Relaxed structures: Y3Ag on amorphous SiO2

The learned potential PET-MAD made the oxide and the electrode by melting and quenching. DFT then relaxed the atoms toward forces of 0.1 eV/Å.

A periodic stack of oxide and electrode (Ag11O68Si34Y31), relaxed in r2SCAN:
144
Lattice="10.5 0 0 0 10.5 0 0 0 26.3113" pbc="T T T"
O 7.008 7.357 0.221
O 2.298 7.185 0.385
O 5.535 5.136 0.545
Si 3.501 8.196 0.778
Si 5.326 3.575 0.915
O 9.436 3.628 1.109
O 6.792 2.954 1.168
Si 6.049 6.513 1.225
Si 0.312 4.485 1.254
O 8.057 9.496 1.36
O 1.609 3.549 1.506
O 4.73 7.418 1.487
O 3.028 9.316 1.823
Si 8.209 2.961 1.948
O 4.241 3.407 2.113
O 8.581 1.434 2.253
O 2.611 1.308 2.362
Si 2.728 2.911 2.485
O 0.132 5.537 2.47
O 6.879 6.159 2.569
Si 8.392 10.39 2.663
Si 2.876 10.364 3.037
O 9.79 9.867 3.225
O 7.972 3.807 3.299
Si 7.487 5.272 3.799
O 7.267 10.241 3.829
O 2.4 3.352 3.996
Si 10.417 6.091 3.98
O 1.713 9.88 4.028
O 4.17 10.473 4.002
O 0.347 7.633 4.056
Si 0.281 9.213 4.303
O 8.839 5.972 4.377
O 6.309 5.043 4.869
O 0.921 5.297 4.973
Si 2.269 4.422 5.191
O 3.624 5.312 5.213
Si 7.162 0.132 5.407
Si 4.319 0.386 5.567
O 5.826 1.052 5.657
O 8.506 0.918 5.847
Si 5.115 5.587 5.837
O 10.325 9.541 5.82
O 5.338 7.194 5.91
O 3.219 1.439 6.067
O 6.943 9.308 6.361
O 0.564 1.506 6.466
O 4.307 9.573 6.541
Si 9.879 0.408 6.604
O 2.068 3.67 6.64
Si 5.543 8.466 6.941
Si 2.028 1.981 7.144
O 5.206 4.837 7.271
O 9.461 0.096 8.136
Y 5.199 2.845 8.41
Y 2.014 4.714 8.864
Y 7.611 9.454 8.939
Y 5.326 6.199 9.177
Y 3.935 9.489 9.258
Ag 2.492 1.733 9.53
Ag 8.377 6.775 9.941
Y 10.087 1.321 9.964
Y 0.508 8.178 10.171
Y 7.399 4.274 11.149
Y 5.972 0.852 11.617
Y 3.911 3.538 11.577
Y 3.046 6.973 11.596
Y 0.551 4.513 11.988
Y 2.171 0.079 12.138
Y 6.227 7.807 12.065
Y 8.932 9.694 12.5
Ag 8.812 2.233 12.59
Ag 8.997 6.637 12.692
Ag 6.279 3.146 13.732
Y 0.844 7.897 14.412
Ag 1.714 4.053 14.64
Y 4.354 5.669 14.604
Y 4.367 9.213 14.633
Y 0.106 1.292 14.654
Y 9.014 4.403 14.869
Y 3.903 2.127 15.326
Y 7.563 7.64 15.373
Y 7.205 0.785 15.757
Si 2.068 10.405 16.04
Ag 6.364 4.338 16.305
Ag 2.548 8.107 17.029
Ag 8.869 2.727 17.245
Y 1.197 5.659 17.181
Y 1.316 2.26 17.565
Ag 3.795 3.929 17.666
Y 4.987 6.769 17.836
Y 10.12 8.896 17.808
Ag 6.998 9.065 17.898
Y 4.218 10.381 18.047
Y 8.289 5.649 18.106
Y 6.234 2.683 18.816
O 10.216 6.682 18.812
O 0.347 4.551 19.949
O 1.237 2.054 19.951
O 2.947 10.386 20.036
O 0.162 9.164 20.1
Si 10.44 6.116 20.327
Y 2.398 8.186 20.259
Si 0.378 3.197 20.789
Si 2.155 0.981 20.869
O 9.384 2.692 20.953
O 8.896 6.039 20.951
O 6.855 2.323 21.16
O 1.077 6.747 21.214
O 8.842 0.177 21.424
Si 10.254 9.83 21.501
Si 8.36 1.673 21.633
O 3.159 1.98 21.676
O 1.041 0.31 21.874
O 6.64 7.113 21.965
O 3.779 7.289 22.097
Si 7.911 6.118 22.244
O 1.05 3.382 22.253
O 3.358 4.628 22.307
Si 2.625 3.211 22.597
O 7.282 4.655 22.568
Si 6.825 3.124 22.679
Si 5.317 7.464 22.811
O 10.018 8.869 22.785
O 8.058 2.153 23.18
Si 3.458 5.987 23.16
O 5.473 2.925 23.485
O 8.74 6.685 23.513
O 5.434 8.907 23.496
O 4.938 6.238 23.847
O 2.94 2.777 24.118
Si 9.553 7.993 24.056
O 2.311 6.045 24.267
O 4.489 0.648 24.432
Si 4.418 2.247 24.527
O 0.346 7.566 24.913
Si 5.043 9.704 24.861
O 8.623 8.83 25.086
Si 1.392 6.519 25.529
O 3.923 8.88 25.675
O 6.346 9.853 25.787
O 4.711 2.755 25.997
O 0.591 5.278 26.178
Si 7.541 8.875 26.284

A periodic stack of oxide and electrode (Ag11O68Si34Y31), relaxed in r2SCAN:
144
Lattice="10.5 0 0 0 10.5 0 0 0 27.2027" pbc="T T T"
Si 9.446 7.88 0.782
O 2.943 0.676 0.977
O 7.929 8.399 0.993
Si 6.534 9.2 1.045
O 9.843 6.352 1.202
O 6.649 0.3 1.423
Si 5.817 1.694 1.4
O 6.511 3.154 1.799
O 10.35 8.679 1.839
O 1.95 5.993 2.047
O 5.608 8.473 2.137
O 0.762 0.364 2.283
Si 2.216 1.028 2.384
O 4.205 4.594 2.367
Si 0.358 5.92 2.4
O 4.698 1.946 2.617
O 1.758 2.566 2.674
O 10.461 4.431 2.811
Si 5.267 3.484 2.865
Si 3.154 5.613 3.086
Si 10.437 9.736 3.058
O 9.512 2.195 3.368
Si 0.387 3.031 3.457
O 3.985 6.938 3.494
O 8.944 10.198 3.494
O 2.961 0.335 3.638
Si 5.245 7.929 3.603
O 0.136 6.833 3.726
Si 8.723 1.109 4.294
O 6.529 7.19 4.269
O 7.096 1.337 4.372
O 5.616 3.867 4.388
O 2.493 4.985 4.417
O 0.708 9.418 4.445
O 4.834 9.175 4.535
Si 3.798 10.35 4.902
O 0.823 3.096 5.052
Si 10.412 6.834 5.305
O 4.688 1.048 5.582
Si 7.332 6.855 5.638
O 8.883 7.282 5.576
Si 6.313 1.216 5.794
O 9.28 1.201 5.776
Si 1.718 4.376 5.769
Si 6.075 4.189 5.905
O 7.321 5.236 5.854
O 0.3 5.394 5.962
Si 1.059 9.467 6.099
O 2.777 9.79 6.066
O 0.884 7.76 6.251
O 6.512 2.708 6.553
O 6.8 10.414 6.581
O 5.013 4.849 6.912
O 6.614 7.677 6.861
Y 0.179 1.927 7.167
Si 6.983 9.197 7.71
Y 3.456 3.74 8.077
Y 0.996 6.077 8.169
Y 4.902 6.898 8.442
Y 3.416 10.373 8.413
O 5.441 9.219 8.472
Y 7.138 3.35 9.107
Y 10.057 9.403 9.08
Ag 2.198 8.111 9.758
Ag 9.3 1.749 9.873
Ag 4.779 1.999 10.308
Y 6.619 10.246 10.435
Y 1.814 2.261 10.572
Ag 2.342 5.493 10.792
Y 7.829 6.926 11.077
Y 10.092 4.395 11.228
Y 5.009 4.803 11.455
Ag 2.189 10.181 11.675
Y 9.631 0.205 12.322
Y 4.146 8.096 12.292
Y 0.6 7.632 12.451
Y 7.541 2.937 12.801
Y 4.485 1.332 13.227
Ag 6.102 6.243 13.744
Y 7.038 9.176 13.998
Y 2.559 4.96 14.057
Y 8.972 5.975 14.499
Y 0.062 2.564 14.712
Y 2.032 10.011 14.916
Ag 9.644 9.327 15.261
Ag 7.86 1.297 15.414
Y 5.89 4.087 15.687
Y 4.381 7.452 15.86
Ag 5.147 10.415 15.919
Y 3.128 2.136 16.662
Ag 1.317 4.45 16.835
Y 0.733 7.386 16.958
Y 8.999 4.268 17.526
Y 7.607 8.141 17.467
Ag 3.019 9.458 17.649
Y 10.275 0.624 17.656
Y 6.685 1.244 18.127
Y 3.752 5.237 18.478
O 7.725 10.044 19.208
Si 0.342 8.924 19.628
O 0.386 0.249 19.95
O 7.01 7.789 20.123
Si 7.983 9.123 20.518
O 1.68 8.618 20.575
O 9.521 8.656 20.658
O 5.305 5.745 20.844
O 2.843 6.279 20.876
O 4.439 8.269 20.898
Si 5.773 7.33 21.075
O 1.087 2.489 21.26
Si 2.879 7.888 21.278
Si 0.616 0.928 21.409
O 3.354 3.877 21.475
Si 3.939 5.361 21.692
O 7.453 9.618 21.989
Si 1.952 3.451 22.233
O 1.635 0.153 22.476
O 9.866 0.751 22.499
O 6.281 7.439 22.615
O 1.143 4.789 22.75
O 2.737 7.952 22.902
O 4.123 5.792 23.232
Si 7.007 8.735 23.291
Si 0.428 0.107 23.613
O 2.405 2.685 23.577
Si 3.324 6.974 24.058
O 8.224 8.206 24.213
O 0.137 9.132 24.194
O 5.953 9.548 24.221
Si 0.883 5.324 24.294
O 10.166 6.408 24.361
O 0.648 1.183 24.823
O 2.16 6.175 24.84
Si 9.712 7.929 24.795
Si 1.578 2.519 24.964
O 4.194 7.825 25.109
O 0.749 3.931 25.164
Si 4.952 9.224 25.468
O 3.865 10.409 25.745
O 2.65 2.266 26.135
O 9.771 8.055 26.406
Si 3.615 1.145 26.786
O 5.829 9.046 26.805
O 5.067 1.771 27.162
